Relaxed surfaces of Ca2VO3 (P-3m1)

Miller indices refer to the conventional cell with roughly a = 3.3 Å, c = 7.9 Å. A slab's termination, or an adsorbate's site, needn't be the most stable one. Unless it was free, the lattice is the bulk crystal's, which may come from another functional.

A (10-12) slab with CO added as an adsorbate (1 C, 16 Ca, 25 O and 8 V atoms), relaxed in r2SCAN+U with the first 12 atoms held:
50
Lattice="6.5592 0 0 0 9.7376 0 0 0 22.1481" pbc="T T F"
O 0.001 3.137 6.334
O 3.28 3.14 6.334
Ca 1.635 4.843 6.257
Ca 4.915 4.844 6.257
O 3.274 6.54 6.304
O 6.554 6.54 6.303
Ca 1.635 8.244 6.348
Ca 4.915 8.243 6.347
O 0.003 0.146 6.482
O 3.284 0.143 6.489
V 1.652 1.633 6.499
V 4.929 1.633 6.495
O 1.615 1.498 8.643
O 4.896 1.498 8.643
Ca 3.27 3.184 8.642
Ca 6.549 3.184 8.642
O 1.63 4.866 8.615
O 4.911 4.866 8.614
Ca 3.271 6.561 8.656
Ca 6.55 6.56 8.656
O 1.62 8.23 8.702
O 4.899 8.23 8.702
V 3.247 9.725 8.693
V 6.526 9.726 8.692
O 0.003 9.582 10.949
O 3.284 9.581 10.949
Ca 1.634 1.515 10.997
Ca 4.909 1.515 10.996
O 3.274 3.206 11.032
O 6.551 3.205 11.04
Ca 1.636 4.886 11.007
Ca 4.911 4.886 11.008
O 0.008 6.574 11.006
O 3.287 6.575 11.007
V 1.656 8.085 10.956
V 4.937 8.085 10.957
V 3.254 6.439 13.153
V 6.532 6.439 13.151
O 1.621 7.924 13.162
O 4.899 7.927 13.162
O 1.626 1.527 13.345
O 1.619 4.938 13.313
O 4.906 4.937 13.311
Ca 3.263 9.559 13.297
Ca 6.554 9.559 13.305
O 4.912 1.523 13.366
Ca 3.263 3.244 13.428
Ca 6.554 3.239 13.394
C 4.116 2.184 15.802
O 4.588 1.463 16.537

A (10-12) slab with CO added as an adsorbate (1 C, 16 Ca, 25 O and 8 V atoms), relaxed in r2SCAN+U with the first 12 atoms held:
50
Lattice="6.5592 0 0 0 9.7376 0 0 0 22.1481" pbc="T T F"
O 0.001 3.137 6.334
O 3.28 3.14 6.334
Ca 1.635 4.843 6.257
Ca 4.915 4.844 6.257
O 3.274 6.54 6.304
O 6.554 6.54 6.303
Ca 1.635 8.244 6.348
Ca 4.915 8.243 6.347
O 0.003 0.146 6.482
O 3.284 0.143 6.489
V 1.652 1.633 6.499
V 4.929 1.633 6.495
O 1.616 1.497 8.641
O 4.895 1.497 8.639
Ca 3.27 3.185 8.641
Ca 6.549 3.183 8.64
O 1.629 4.868 8.614
O 4.912 4.868 8.613
Ca 3.271 6.562 8.655
Ca 6.551 6.562 8.664
O 1.617 8.227 8.704
O 4.902 8.228 8.702
V 3.247 9.723 8.692
V 6.527 9.724 8.691
O 0.004 9.58 10.948
O 3.283 9.58 10.945
Ca 1.632 1.512 10.99
Ca 4.913 1.512 10.989
O 3.273 3.204 11.03
O 6.553 3.205 11.032
Ca 1.632 4.89 11.004
Ca 4.916 4.89 11.004
O 3.287 6.576 11.004
V 1.653 8.082 10.964
V 4.939 8.084 10.96
O 0.006 6.564 11.063
V 3.256 6.44 13.143
O 1.618 7.929 13.15
O 4.904 7.93 13.144
O 1.63 1.535 13.341
O 4.91 1.535 13.341
O 1.633 4.937 13.29
O 4.897 4.937 13.289
V 6.54 6.467 13.256
Ca 3.27 9.572 13.299
Ca 6.55 9.579 13.306
Ca 3.27 3.23 13.386
Ca 6.55 3.236 13.389
C 6.531 6.393 15.347
O 6.517 6.283 16.482

A (10-12) slab with H2O added as an adsorbate (16 Ca, 2 H, 25 O and 8 V atoms), relaxed in r2SCAN+U with the first 12 atoms held:
51
Lattice="6.5592 0 0 0 9.7376 0 0 0 22.1481" pbc="T T F"
O 0.001 3.137 6.334
O 3.28 3.14 6.334
Ca 1.635 4.843 6.257
Ca 4.915 4.844 6.257
O 3.274 6.54 6.304
O 6.554 6.54 6.303
Ca 1.635 8.244 6.348
Ca 4.915 8.243 6.347
O 0.003 0.146 6.482
O 3.284 0.143 6.489
V 1.652 1.633 6.499
V 4.929 1.633 6.495
O 1.615 1.499 8.642
O 4.895 1.5 8.64
Ca 3.27 3.187 8.646
Ca 6.549 3.186 8.644
O 1.631 4.864 8.623
O 4.91 4.864 8.623
Ca 3.271 6.559 8.658
Ca 6.551 6.56 8.658
O 1.619 8.229 8.696
O 4.899 8.229 8.696
V 3.247 9.724 8.688
V 6.526 9.725 8.688
V 1.658 8.086 10.949
O 0.004 9.581 10.944
O 3.284 9.582 10.939
Ca 1.634 1.504 10.988
Ca 4.91 1.504 10.987
O 3.272 3.209 11.048
O 6.552 3.206 11.043
Ca 1.631 4.892 11.024
Ca 4.916 4.892 11.024
O 0.007 6.574 10.998
O 3.287 6.564 11.011
V 4.935 8.085 10.95
O 1.633 7.933 13.134
O 4.885 7.934 13.135
V 3.254 6.454 13.158
V 6.533 6.481 13.169
O 1.626 1.525 13.34
O 4.91 1.525 13.339
Ca 3.268 9.565 13.301
Ca 6.548 9.55 13.313
Ca 3.269 3.209 13.407
Ca 6.548 3.185 13.378
O 1.628 4.922 13.368
O 4.896 4.922 13.367
H 0.758 5.445 15.05
H 5.765 5.445 15.062
O 6.544 5.945 15.394

A (10-12) slab with H2O added as an adsorbate (16 Ca, 2 H, 25 O and 8 V atoms), relaxed in r2SCAN+U with the first 12 atoms held:
51
Lattice="6.5592 0 0 0 9.7376 0 0 0 22.1481" pbc="T T F"
O 0.001 3.137 6.334
O 3.28 3.14 6.334
Ca 1.635 4.843 6.257
Ca 4.915 4.844 6.257
O 3.274 6.54 6.304
O 6.554 6.54 6.303
Ca 1.635 8.244 6.348
Ca 4.915 8.243 6.347
O 0.003 0.146 6.482
O 3.284 0.143 6.489
V 1.652 1.633 6.499
V 4.929 1.633 6.495
O 1.616 1.498 8.648
Ca 3.274 3.178 8.644
Ca 6.546 3.178 8.644
O 1.631 4.862 8.612
O 4.91 4.864 8.607
Ca 3.27 6.566 8.65
Ca 6.552 6.566 8.65
O 4.896 1.497 8.651
O 1.619 8.236 8.685
O 4.9 8.233 8.704
V 3.251 9.725 8.697
V 6.523 9.726 8.695
V 1.658 8.087 10.94
Ca 1.633 1.49 10.976
Ca 4.913 1.483 11.042
O 3.272 3.206 11.046
O 6.553 3.206 11.046
Ca 1.634 4.891 10.99
Ca 4.914 4.896 10.973
O 3.297 6.568 10.99
O 6.558 6.567 10.987
V 4.938 8.096 10.968
O 0.01 9.584 10.972
O 3.279 9.583 10.973
V 3.243 6.445 13.126
V 6.545 6.447 13.124
O 1.618 7.889 13.063
O 4.9 7.92 13.181
O 1.629 1.686 13.322
O 1.623 4.941 13.301
O 4.903 4.961 13.294
O 4.908 1.547 13.385
Ca 3.319 3.31 13.377
Ca 6.498 3.311 13.378
Ca 3.268 9.49 13.464
Ca 6.548 9.489 13.465
H 1.628 1.289 14.26
O 1.629 0.133 15.229
H 1.628 0.241 16.18

A (10-12) slab with H2O added as an adsorbate (16 Ca, 2 H, 25 O and 8 V atoms), relaxed in r2SCAN+U with the first 12 atoms held:
51
Lattice="6.5592 0 0 0 9.7376 0 0 0 22.1481" pbc="T T F"
O 0.001 3.137 6.334
O 3.28 3.14 6.334
Ca 1.635 4.843 6.257
Ca 4.915 4.844 6.257
O 3.274 6.54 6.304
O 6.554 6.54 6.303
Ca 1.635 8.244 6.348
Ca 4.915 8.243 6.347
O 0.003 0.146 6.482
O 3.284 0.143 6.489
V 1.652 1.633 6.499
V 4.929 1.633 6.495
O 1.615 1.5 8.633
O 4.895 1.501 8.647
Ca 3.273 3.182 8.645
Ca 6.545 3.182 8.645
O 1.631 4.864 8.624
O 4.91 4.863 8.62
Ca 3.274 6.557 8.657
Ca 6.547 6.557 8.658
O 1.619 8.227 8.699
O 4.899 8.228 8.697
V 3.247 9.727 8.69
V 6.525 9.728 8.689
V 1.657 8.091 10.948
V 4.937 8.095 10.933
O 3.293 9.581 10.935
O 6.555 9.582 10.933
Ca 1.632 1.523 10.984
Ca 4.912 1.531 11.013
Ca 1.634 4.872 10.985
Ca 4.912 4.859 11.046
O 0.012 6.572 11.006
O 3.285 6.572 11.007
O -0.001 3.215 11.058
O 3.266 3.215 11.057
V 3.313 6.509 13.136
V 6.468 6.507 13.133
O 1.619 7.94 13.153
O 4.897 7.957 13.151
O 1.628 1.474 13.252
O 4.898 4.96 13.347
O 1.616 5.091 13.279
Ca 0.001 9.577 13.289
Ca 3.256 9.578 13.289
O 4.908 1.528 13.386
Ca 3.266 3.148 13.559
Ca 6.552 3.144 13.558
H 1.622 4.77 14.242
O 1.63 3.644 15.272
H 1.628 3.844 16.208

A (10-12) slab with H2O added as an adsorbate (16 Ca, 2 H, 25 O and 8 V atoms), relaxed in r2SCAN+U with the first 12 atoms held:
51
Lattice="6.5592 0 0 0 9.7376 0 0 0 22.1481" pbc="T T F"
O 0.001 3.137 6.334
O 3.28 3.14 6.334
Ca 1.635 4.843 6.257
Ca 4.915 4.844 6.257
O 3.274 6.54 6.304
O 6.554 6.54 6.303
Ca 1.635 8.244 6.348
Ca 4.915 8.243 6.347
O 0.003 0.146 6.482
O 3.284 0.143 6.489
V 1.652 1.633 6.499
V 4.929 1.633 6.495
O 1.616 1.498 8.648
Ca 3.274 3.178 8.643
Ca 6.545 3.178 8.643
O 1.631 4.862 8.612
O 4.91 4.864 8.606
Ca 3.27 6.566 8.65
Ca 6.552 6.565 8.649
O 4.895 1.496 8.65
O 1.619 8.235 8.685
O 4.899 8.233 8.704
V 3.25 9.724 8.697
V 6.522 9.726 8.696
V 1.657 8.086 10.94
Ca 1.632 1.492 10.976
Ca 4.913 1.482 11.041
O 3.273 3.206 11.044
O 6.552 3.206 11.045
Ca 1.634 4.89 10.989
Ca 4.914 4.896 10.971
O 3.297 6.568 10.989
O 6.557 6.566 10.986
V 4.937 8.096 10.967
O 0.01 9.583 10.973
O 3.278 9.583 10.974
V 3.244 6.445 13.124
V 6.545 6.446 13.122
O 1.619 7.888 13.064
O 4.9 7.92 13.182
O 1.632 1.684 13.32
O 1.624 4.94 13.303
O 4.904 4.961 13.294
O 4.909 1.548 13.384
Ca 3.321 3.31 13.373
Ca 6.498 3.31 13.375
Ca 3.266 9.492 13.465
Ca 6.548 9.49 13.469
H 1.627 1.297 14.261
O 1.619 0.139 15.235
H 1.627 0.223 16.187

A (10-12) slab (16 Ca, 24 O and 8 V atoms), relaxed in r2SCAN+U with the first 12 atoms held:
48
Lattice="6.5592 0 0 0 9.7376 0 0 0 22.1481" pbc="T T F"
O 0.001 3.137 6.334
O 3.28 3.14 6.334
Ca 1.635 4.843 6.257
Ca 4.915 4.844 6.257
O 3.274 6.54 6.304
O 6.554 6.54 6.303
Ca 1.635 8.244 6.348
Ca 4.915 8.243 6.347
O 0.003 0.146 6.482
O 3.284 0.143 6.489
V 1.652 1.633 6.499
V 4.929 1.633 6.495
O 1.616 1.497 8.642
O 4.895 1.498 8.641
Ca 3.27 3.184 8.642
Ca 6.549 3.184 8.642
O 1.631 4.866 8.615
O 4.91 4.866 8.615
Ca 3.271 6.56 8.657
Ca 6.551 6.56 8.657
O 1.619 8.229 8.703
O 4.9 8.229 8.703
V 3.247 9.724 8.692
V 6.526 9.725 8.69
O 0.004 9.581 10.948
O 3.283 9.58 10.949
Ca 1.633 1.511 10.994
Ca 4.912 1.511 10.992
O 3.273 3.206 11.035
O 6.552 3.206 11.035
Ca 1.634 4.887 11.009
Ca 4.913 4.888 11.01
O 0.008 6.575 11.009
O 3.287 6.575 11.009
V 1.656 8.085 10.959
V 4.936 8.085 10.959
V 3.251 6.439 13.154
V 6.531 6.439 13.154
O 1.619 7.927 13.166
O 4.899 7.928 13.165
O 1.629 1.532 13.346
O 4.908 1.532 13.346
O 1.622 4.933 13.316
O 4.902 4.934 13.316
Ca 3.268 9.567 13.302
Ca 6.548 9.567 13.302
Ca 3.269 3.228 13.393
Ca 6.549 3.228 13.393
